Relaxed surfaces of ThRu3C (Pm-3m)

Miller indices refer to the conventional cell with roughly a = 4.2 Å. A slab's termination, or an adsorbate's site, needn't be the most stable one. Unless it was free, the lattice is the bulk crystal's, which may come from another functional.

A (100) slab with H added as an adsorbate (C4HRu12Th4), relaxed in RPBE with the first 10 atoms held:
21
Lattice="4.2459 4.2459 0 -4.2459 4.2459 0 0 0 21.9889" pbc="T T F"
C -2.123 2.123 6.559
C 2.123 2.123 6.559
Ru 0 2.123 6.701
Ru -2.123 4.246 6.701
Ru 2.123 4.246 6.701
Ru 0 6.369 6.701
Th 0 0 8.683
Ru -2.123 2.123 8.683
Ru 2.123 2.123 8.683
Th 0 4.246 8.683
C -2.123 2.136 10.772
C 2.123 2.125 10.781
Ru 0.01 2.129 10.886
Ru 2.123 4.235 10.896
Ru -2.123 4.267 10.866
Ru -0.01 6.375 10.886
Ru -2.123 2.15 12.734
Ru -2.123 6.325 12.819
Th 0.032 4.256 13.062
Th 4.214 4.256 13.062
H 2.123 2.991 14.304

A (100) slab with H added as an adsorbate (C4HRu12Th4), relaxed in RPBE with the first 10 atoms held:
21
Lattice="4.2459 4.2459 0 -4.2459 4.2459 0 0 0 21.9889" pbc="T T F"
C -2.123 2.123 6.559
C 2.123 2.123 6.559
Ru 0 2.123 6.701
Ru -2.123 4.246 6.701
Ru 2.123 4.246 6.701
Ru 0 6.369 6.701
Th 0 0 8.683
Ru -2.123 2.123 8.683
Ru 2.123 2.123 8.683
Th 0 4.246 8.683
C -2.113 2.133 10.773
C 2.128 2.128 10.775
Ru 0.015 2.128 10.874
Ru 2.122 4.234 10.895
Ru -2.118 4.261 10.874
Ru -0.012 6.368 10.895
Ru -2.111 2.135 12.734
Ru 2.091 2.091 12.823
Th 4.232 4.232 13.068
Th 0.022 4.268 13.061
H 2.645 2.645 14.377

A (100) slab with H added as an adsorbate (C4HRu12Th4), relaxed in RPBE with the first 10 atoms held:
21
Lattice="4.2459 4.2459 0 -4.2459 4.2459 0 0 0 21.9889" pbc="T T F"
C -2.123 2.123 6.559
C 2.123 2.123 6.559
Ru 0 2.123 6.701
Ru -2.123 4.246 6.701
Ru 2.123 4.246 6.701
Ru 0 6.369 6.701
Th 0 0 8.683
Ru -2.123 2.123 8.683
Ru 2.123 2.123 8.683
Th 0 4.246 8.683
C 2.123 2.123 10.749
C -2.123 2.123 10.775
Ru 0.016 2.123 10.891
Ru 2.123 4.23 10.891
Ru -2.123 4.262 10.891
Ru -0.016 6.369 10.891
Ru -2.123 2.123 12.733
Ru 2.123 2.123 12.833
Th 0 0 13.079
Th 0 4.246 13.079
H 2.123 2.123 14.57
